Relaxed structures: amorphous Al39B32Si18K11 oxide

A learned potential made each cell by melting and quenching, and DFT then relaxed it at 0 K.

A cell of the glass, with its volume free (Al16B13K5O60Si7), relaxed in r2SCAN+rVV10:
101
Lattice="11.0971 0 0 0 11.0971 0 0 0 11.0971" pbc="T T T"
B 7.078 5.7 0.002
B 7.994 3.435 0.105
Al 4.089 0.9 0.438
O 3.926 2.606 0.55
O 10.5 0.74 0.761
O 1.076 2.857 0.794
O 1.411 5.339 0.762
O 0.993 8.083 0.759
Si 2.062 6.889 0.911
Si 9.241 10.852 0.978
O 4.59 5.079 1.125
O 5.548 0.365 1.194
O 7.76 6.045 1.153
O 8.59 3.813 1.327
O 2.573 0.497 1.384
Al 0.795 1.257 1.616
Si 4.206 3.644 1.693
O 9.638 9.464 1.678
B 8.493 5.08 1.866
O 8.113 0.377 2.038
Al 0.111 8.898 2.029
Al 1.197 3.972 2.199
B 2.295 10.529 2.272
Si 6.567 0.067 2.376
O 2.662 6.96 2.444
O 0.929 10.528 2.482
O 5.376 3.184 2.743
O 6.346 9.576 2.728
O 2.905 3.736 2.764
O 3.189 9.713 2.816
O 0.53 2.335 3.05
O 8.907 5.432 3.097
O 0.54 5.14 3.311
K 6.142 5.755 3.494
O 0.09 8.07 3.51
Al 3.389 8.148 3.542
O 6.191 0.867 3.76
B 6.132 9.006 3.953
Si 5.65 2.332 4.089
Al 0.961 6.732 4.075
O 5.069 8.174 4.148
B 10.918 2.351 4.251
Al 10.054 4.946 4.336
K 9.802 10.323 4.43
O 9.974 3.23 4.521
Al 3.122 3.722 4.556
O 4.211 2.267 4.916
O 6.66 3.255 4.907
O 2.419 7.494 4.921
O 7.136 9.276 4.898
O 3.849 5.185 5
O 0.179 1.37 5.205
O 1.738 3.131 5.402
O 11.021 6.03 5.438
B 1.313 1.874 5.804
O 8.395 4.983 5.751
Al 3.318 6.449 6.027
O 6.617 6.514 6.079
Si 7.516 3.625 6.222
B 7.43 9.083 6.227
B 7.927 6.18 6.32
O 8.298 2.277 6.623
O 8.757 9.242 6.609
O 2.047 1.179 6.704
Al 3.681 1.826 6.65
B 5.824 7.482 6.723
O 8.805 6.922 7.014
O 4.525 7.283 6.971
B 9.509 8.134 7
Al 0.303 6.39 7.116
O 6.465 8.645 7.098
O 10.828 8.098 7.246
O 2.118 5.957 7.278
O 4.673 0.637 7.37
O 3.845 3.432 7.37
O 6.643 4.159 7.444
B 9.186 2.307 7.69
O 9.893 3.484 7.796
Al 2.801 4.586 8.263
O 9.294 1.248 8.502
Al 5.308 3.78 8.455
O 10.772 5.558 8.459
K 3.073 8.942 8.691
B 10.294 4.349 8.812
Si 5.218 0.779 8.894
O 6.63 0.044 9.057
K 0.689 1.236 9.222
O 4.291 5.06 9.186
O 5.438 2.318 9.304
O 1.752 3.749 9.272
Al 8.068 0.82 9.689
O 4.072 0.162 9.937
O 10.282 3.982 10.125
O 7.237 4.448 10.545
O 6.162 6.569 10.581
O 8.605 10.567 10.642
O 7.974 2.196 10.745
Al 0.834 4.09 10.666
Al 4.537 5.931 10.694
K 6.527 9.096 10.809
O 3.213 7.064 10.861

A cell of the glass, with its volume free (Al15B13K4O58Si7), relaxed in r2SCAN+rVV10:
97
Lattice="10.8361 0 0 0 10.8361 0 0 0 10.8361" pbc="T T T"
K 3.86 7.043 0.021
K 7.112 1.6 0.077
O 3.037 9.77 0.156
Al 0.227 6.731 0.413
Al 1.347 9.946 0.436
O 1.609 5.707 0.502
B 4.199 10.37 0.514
O 2.58 3.54 0.645
O 10.128 1.93 0.704
B 9.614 3.235 0.69
B 7.717 4.583 0.837
O 0.606 8.405 0.82
B 8.218 9.42 0.845
B 1.655 4.456 1.076
O 7.666 5.861 1.22
O 8.517 3.583 1.447
O 7.982 10.574 1.476
O 4.956 9.924 1.564
O 8.879 8.447 1.677
O 0.8 10.487 1.999
O 0.749 4.118 2.063
O 10.378 6.464 2.146
Al 8.587 6.792 2.294
Al 10.579 9.08 2.354
O 2.008 1.67 3.128
Si 5.014 9.836 3.181
Al 8.045 10.511 3.253
Al 1.103 3.124 3.42
Al 0.485 0.532 3.479
O 2.117 6.178 3.465
Si 0.541 6.52 3.502
O 0.709 8.172 3.63
O 6.553 9.563 3.592
O 9.769 10.224 3.563
O 3.815 8.91 3.726
O 4.677 0.523 3.83
O 10.53 2.096 3.944
O 8.186 6.63 3.947
O 7.686 1.239 3.996
B 2.85 5.178 4.131
Al 3.004 0.969 4.359
O 2.208 4.017 4.423
O 4.144 5.412 4.425
Al 2.207 8.865 4.497
O 8.633 4.05 4.625
O 1.706 10.566 4.605
Al 8.934 2.356 4.703
O 10.538 5.843 4.685
Al 6.067 1.273 4.817
O 5.785 2.929 4.945
Si 8.925 5.584 4.942
Al 5.036 4.336 5.477
O 3.252 1.756 5.856
K 5.188 7.961 6.035
O 6.189 0.085 6.1
O 2.4 8.354 6.085
O 9.058 1.776 6.362
B 2.849 2.908 6.414
O 8.476 5.935 6.482
O 5.856 5.434 6.603
O 3.801 3.911 6.743
O 1.536 3.078 6.812
O 1.37 5.831 6.825
Si 7.298 5.208 7.328
K 0.865 0.107 7.393
O 7.503 3.614 7.433
Al 2.014 7.357 7.418
Si 1.165 4.477 7.601
Si 8.332 2.262 7.701
Si 6.336 10.811 7.681
Al 3.914 5.158 8.092
O 3.547 6.842 8.126
O 10.551 4.3 8.239
O 7.059 9.42 8.171
O 4.839 0.106 8.312
O 7.244 1.178 8.278
O 0.793 8.168 8.429
O 9.324 8.771 8.502
O 2.353 4.439 8.795
O 7.147 5.713 8.874
B 10.378 7.924 8.934
O 9.28 2.423 8.995
B 8.111 9.09 9.025
O 3.32 1.76 9.112
B 4.256 0.832 9.316
B 10.257 3.444 9.3
O 5.013 4.717 9.372
B 6.32 4.889 9.64
O 0.688 2.508 9.683
O 10.105 6.957 9.845
Al 2.417 3.027 9.856
O 0.501 0.236 10.25
O 7.881 9.178 10.388
B 0.136 1.5 10.517
O 9.958 4.118 10.541
O 4.719 0.563 10.614
O 6.868 4.158 10.68

A cell of the glass, with its volume free (Al16B12K4O60Si8), relaxed in r2SCAN+rVV10:
100
Lattice="10.8448 0 0 0 10.8448 0 0 0 10.8448" pbc="T T T"
B 0.693 7.005 0.246
O 0.758 5.633 0.323
O 5.476 1.615 0.451
O 7.026 4.112 0.463
Si 8.424 4.852 0.588
K 7.108 10.01 0.694
O 1.564 3.551 0.912
O 9.559 3.684 0.945
B 1.745 4.911 0.99
O 1.424 7.836 0.998
O 8.781 8.093 1.492
O 2.727 5.493 1.705
Al 4.544 1.107 1.797
K 5.343 6.138 1.751
K 0.239 10.021 1.824
O 2.861 1.51 1.919
O 8.232 5.728 1.997
O 4.472 10.222 1.988
O 0.109 1.869 2.145
Si 1.66 2.503 2.181
Al 2.317 7.074 2.339
B 8.706 7.102 2.281
O 8 1.981 2.546
Al 9.536 2.788 2.58
O 3.729 7.907 2.853
O 5.796 1.422 3.142
B 6.835 2.383 3.128
Si 3.86 9.456 3.278
O 1.077 6.899 3.535
O 1.765 3.254 3.621
O 6.706 3.669 3.655
O 8.99 6.916 3.674
O 2.325 9.931 3.749
O 9.37 3.886 3.93
Al 8.031 5.174 3.879
O 4.12 3.312 4.06
O 9.908 9.061 4.209
O 7.462 9.992 4.153
Al 6.061 0.143 4.432
O 6.482 5.968 4.365
B 9.849 7.719 4.42
B 2.843 3.277 4.507
O 4.757 9.88 4.549
Al 5.263 4.504 4.654
O 3.966 5.749 4.857
B 0.974 6.805 4.862
Si 8.794 9.979 5.017
B 2.033 10.414 5.012
O 9.405 0.609 5.202
O 1.337 0.713 5.164
O 10.578 7.127 5.415
O 6.511 1.262 5.656
Al 9.189 3.688 5.709
O 8.448 5.275 5.783
O 1.899 6.528 5.8
O 2.587 3.267 5.859
B 3.203 6.086 5.869
Al 10.793 1.15 6.08
Al 6.854 5.981 6.11
O 2.42 9.699 6.153
O 10.676 2.976 6.338
O 5.878 4.52 6.428
O 8.658 9.107 6.433
B 7.427 1.444 6.595
O 8.122 2.716 6.696
O 3.893 0.867 7.142
Al 3.112 2.37 7.211
O 3.597 6.036 7.218
O 6.728 7.397 7.169
Si 3.285 10.257 7.441
O 10.735 0.393 7.668
O 7.755 0.7 7.676
K 0.848 8.085 7.708
Si 8.019 8.363 7.706
O 4.345 9.153 7.833
Al 0.442 3.44 7.939
Al 5.65 4.033 8.097
O 1.647 2.139 8.246
O 3.881 3.639 8.218
O 1.408 4.829 8.266
Si 2.986 5.074 8.369
O 9.117 7.38 8.407
Al 8.304 2.145 8.53
Al 5.642 8.343 8.541
O 2.182 10.427 8.707
Si 0.991 0.689 8.809
O 6.685 2.902 8.897
O 7.184 9.119 8.852
O 9.894 3.079 8.962
O 5.735 5.448 9.077
B 4.791 6.24 9.627
B 9.51 6.897 9.643
O 3.464 5.774 9.754
O 5.104 7.512 9.977
O 10.641 7.487 10.134
O 8.846 5.85 10.24
O 0.344 1.004 10.258
O 8.356 1.697 10.363
Al 10.034 2.305 10.613
Al 6.744 2.51 10.644

A cell of the glass, with its volume free (Al16B13K5O60Si7), relaxed in r2SCAN+rVV10:
101
Lattice="11.1528 0 0 0 11.1528 0 0 0 11.1528" pbc="T T T"
O 4.177 1.189 0.141
O 7.981 7.64 0.079
Al 1.829 3.76 0.338
Si 9.847 4.186 0.448
O 8.816 2.892 0.5
K 11 0.775 0.582
Al 4.811 2.764 0.635
O 5.585 9.317 0.73
O 7.425 5.249 1.198
Al 7.021 8.482 1.244
O 7.988 0.509 1.329
Al 4.504 7.978 1.254
O 3.421 3.56 1.362
O 6.232 2.389 1.499
Si 7.8 2.119 1.559
O 1.831 5.041 1.838
O 10.165 4.7 2.016
O 5.964 7.288 2.115
O 10.831 7.351 2.107
B 3.161 4.665 2.179
O 3.352 8.554 2.409
O 8.269 9.046 2.356
K 4.778 0.045 2.501
Al 0.421 5.893 2.585
Al 6.956 5.975 2.691
Al 8.59 10.758 2.714
O 10.29 10.858 2.776
O 0.142 2.39 2.869
O 8.398 2.488 3.011
O 4.053 5.175 3.02
Al 9.522 7.93 3.025
Al 9.898 3.334 3.14
B 2.765 8.972 3.545
O 8.432 6.616 3.603
O 1.696 9.802 3.564
O 2.775 1.883 3.766
Al 0.103 10.197 4.01
O 6.636 4.959 4.062
Al 1.107 1.979 4.203
O 7.707 10.963 4.234
O 0.82 5.877 4.266
O 4.974 2.662 4.386
Al 4.912 4.461 4.453
O 10.223 8.806 4.481
O 5.561 9.471 4.625
B 3.8 2.034 4.657
O 9.645 4.136 4.704
O 3.323 8.697 4.831
Al 8.348 5.438 4.971
O 0.276 0.587 5.144
Si 6.983 9.989 5.286
K 7.384 2.175 5.445
O 0.776 3.335 5.365
O 3.299 4.386 5.353
Al 1.66 4.91 5.359
B 4.409 9.272 5.371
O 3.632 1.312 5.842
B 10.49 3.582 5.787
O 7.838 8.792 5.888
Al 9.506 8.366 6.031
O 9.517 6.572 6.123
B 10.649 1.065 6.231
O 10.012 2.275 6.216
O 5.346 4.991 6.303
O 7.731 4.76 6.454
O 6.471 10.951 6.554
O 4.374 9.785 6.672
B 6.519 4.616 6.943
O 10.593 4.551 6.863
B 10.434 5.9 6.907
Al 3.748 4.662 7.117
O 2.09 5.526 7.083
B 5.209 10.81 7.062
O 10.413 9.151 7.256
O 10.516 0.349 7.37
Si 3.525 1.524 7.435
O 0.111 6.622 7.746
O 3.501 3.066 7.831
B 10.963 10.237 7.768
O 2.141 0.814 7.949
B 1.446 6.429 7.943
O 4.78 0.598 7.991
O 6.33 3.936 8.133
K 0.722 3.112 8.608
O 4.343 5.559 8.77
O 0.762 10.219 8.776
O 2.171 7.051 8.913
B 1.825 11.061 8.951
Si 5.702 4.74 9.386
O 6.76 5.855 9.828
Si 3.17 6.181 9.894
O 2.53 11.059 10.121
K 6.281 11.132 10.192
O 2.351 4.87 10.257
O 5.243 3.727 10.472
O 9.277 5.339 10.615
B 2.931 1.099 10.754
O 2.018 2.092 10.811
Si 7.856 6.061 11.013
O 0.1 3.652 11.095
O 3.87 6.993 11.076

A cell of the glass, with its volume free (Al15B13K4O58Si7), relaxed in r2SCAN+rVV10:
97
Lattice="10.8343 0 0 0 10.8343 0 0 0 10.8343" pbc="T T T"
O 6.101 10.114 0.011
O 10.435 9.758 0.489
O 2.02 8.012 0.571
O 6.787 3.543 0.762
O 3.139 3.827 0.893
B 2.833 2.488 1.023
O 3.175 10.068 1.046
Al 7.718 4.984 1.149
B 9.558 8.933 1.226
O 8.298 9.348 1.379
O 9.345 4.54 1.463
B 2.633 8.916 1.492
Al 6.608 9.538 1.64
O 9.974 7.769 1.805
O 5.843 8.038 2.021
O 2.86 1.886 2.218
K 9.138 1.066 2.258
O 7.513 6.338 2.396
B 6.162 6.845 2.503
K 2.504 5.839 2.597
O 2.673 8.499 2.779
O 6.598 10.708 2.896
Al 9.979 4.476 3.03
O 5.221 5.983 2.992
O 0.69 3.771 3.235
Al 8.971 7.23 3.16
B 5.29 4.688 3.526
Al 3.557 2.378 3.729
O 4.16 4.024 3.663
O 6.538 4.204 3.854
B 2.85 9.321 3.914
O 9.989 6.01 3.99
Si 6.233 0.686 4.205
O 4.801 1.314 4.219
O 9.902 9.874 4.201
O 1.924 10.248 4.18
O 10.801 1.575 4.449
O 8.221 8.232 4.404
O 7.434 1.773 4.456
O 8.963 3.862 4.466
Si 0.884 2.894 4.614
O 3.931 9.063 4.699
Al 0.452 10.796 4.834
Si 7.454 3.346 4.881
B 8.89 9.307 4.875
O 2.369 2.44 4.979
Al 9.975 4.972 5.535
O 6.282 10.599 5.609
O 0.429 3.882 5.844
Al 4.642 9.862 6.015
O 8.656 9.847 6.251
O 7.177 3.624 6.416
O 0.412 10.505 6.585
O 10.337 7.979 6.8
O 3.818 0.283 6.925
O 9.535 5.758 6.965
B 9.302 7.085 7.044
Al 7.34 0.23 7.055
Si 10.087 9.567 7.128
O 4.682 4.122 7.266
O 5.296 8.836 7.314
O 8.097 7.554 7.406
O 8.584 1.297 7.551
O 5.77 1.492 7.592
K 1.699 2.214 7.641
B 4.634 5.385 7.596
O 3.573 6.275 7.612
Al 6.471 7.642 7.707
Al 6.177 3.213 7.808
B 4.604 0.791 7.886
O 5.882 5.955 8.153
B 2.6 6.104 8.577
O 9.907 9.638 8.747
O 6.894 10.292 8.696
O 1.746 7.194 8.903
O 4.385 0.361 9.206
Al 8.775 1.703 9.19
Al 5.291 9.445 9.221
O 7.524 3.094 9.265
O 2.521 4.94 9.262
O 6.272 7.922 9.49
O 3.742 8.784 9.576
O 10.45 1.205 9.713
O 5.314 3.447 9.66
O 1.535 10.006 9.655
Si 2.247 8.419 9.848
Si 6.065 6.371 9.88
Si 10.721 10.457 9.896
B 7.068 10.715 10.034
K 10.409 6.002 10.207
B 6.562 3.331 10.287
Al 3.867 4.4 10.304
Al 3.059 0.162 10.422
O 7.957 0.77 10.445
O 7.451 5.85 10.472
O 4.731 5.915 10.593
O 2.575 1.79 10.666

A cell of the glass, with its volume free (Al16B13K5O60Si7), relaxed in r2SCAN+rVV10:
101
Lattice="10.9804 0 0 0 10.9804 0 0 0 10.9804" pbc="T T T"
O 9.962 10.195 0.107
O 8.49 3.541 0.214
Al 3.072 10.542 0.191
O 1.399 2.832 0.441
Si 2.901 2.28 0.57
B 0.309 10.113 0.59
O 4.043 3.348 0.707
O 2.887 8.591 0.675
B 8.95 9.521 0.744
Al 5.389 4.314 1.186
O 0.088 4.593 1.243
O 4.613 10.592 1.196
Al 1.344 7.885 1.253
B 0.799 3.505 1.544
O 2.934 1.066 1.701
K 5.535 8.126 1.718
O 0.581 9.404 1.711
Si 8.17 3.071 1.796
O 8.649 1.522 1.95
O 6.601 3.316 1.933
B 4.329 0.656 2.005
O 8.889 9.412 2.097
O 9.237 6.764 2.167
O 4.815 5.529 2.269
Al 10.551 5.644 2.532
O 1.123 6.787 2.55
O 0.976 2.952 2.779
O 9.004 4.025 2.834
O 4.987 1.379 2.874
Si 9.005 8.073 3.063
Al 8.237 0.696 3.456
K 1.033 0.322 3.582
O 6.882 10.586 3.63
Al 4.275 5.053 3.837
O 7.562 8.058 3.874
Al 5.769 2.094 4.218
O 2.577 4.891 4.245
O 0.123 5.253 4.184
Al 1.646 6.445 4.228
O 10.16 8.207 4.153
O 7.59 2.175 4.343
Al 1.062 3.716 4.37
O 3.079 7.578 4.426
O 9.491 0.096 4.519
Al 8.789 3.535 4.503
O 5.345 3.785 4.505
Si 6.87 9.344 4.637
O 5.387 8.82 5.033
O 5.049 6.121 5.16
O 1.977 2.506 5.324
O 10.271 3.022 5.287
O 7.887 4.804 5.394
Si 4.343 7.616 5.412
O 5.106 1.131 5.523
Al 6.078 4.777 5.833
Al 10.307 7.855 5.829
O 0.947 7.078 5.889
O 7.705 9.768 5.998
Si 9.187 10.559 6.036
B 8.158 5.881 6.291
O 9.242 6.605 6.391
B 1.959 1.942 6.522
O 10.251 9.444 6.549
B 4.632 1.146 6.726
Al 10.226 2.266 6.872
O 9.238 0.838 7.046
O 4.084 7.789 7.005
O 3.154 1.336 7.076
O 5.594 3.705 7.14
O 7.011 6.019 7.064
B 1.247 6.695 7.184
O 0.882 1.774 7.339
O 2.221 5.838 7.502
O 5.205 0.959 7.955
O 9.641 3.401 8.075
B 4.777 4.134 8.116
O 0.488 7.39 8.136
K 5.913 9.501 8.129
Al 3.602 6.613 8.208
K 1.23 10.083 8.191
O 4.95 5.503 8.492
Al 3.843 1.731 8.74
O 3.859 3.439 8.781
B 9.514 4.494 8.796
Al 6.662 5.894 8.833
O 8.143 4.826 9.237
O 10.488 5.295 9.259
Si 10.712 6.895 9.515
O 9.249 7.598 9.493
O 6.881 7.445 9.562
O 3.566 9.6 9.695
O 3.409 7.192 9.797
B 8.047 7.981 10.008
K 10.309 1.707 10.208
O 3.226 1.257 10.265
B 3.305 8.408 10.316
B 7.677 4.348 10.489
O 6.422 4.837 10.696
O 0.546 7.313 10.794
O 1.266 10.712 10.833
O 7.937 8.951 10.979
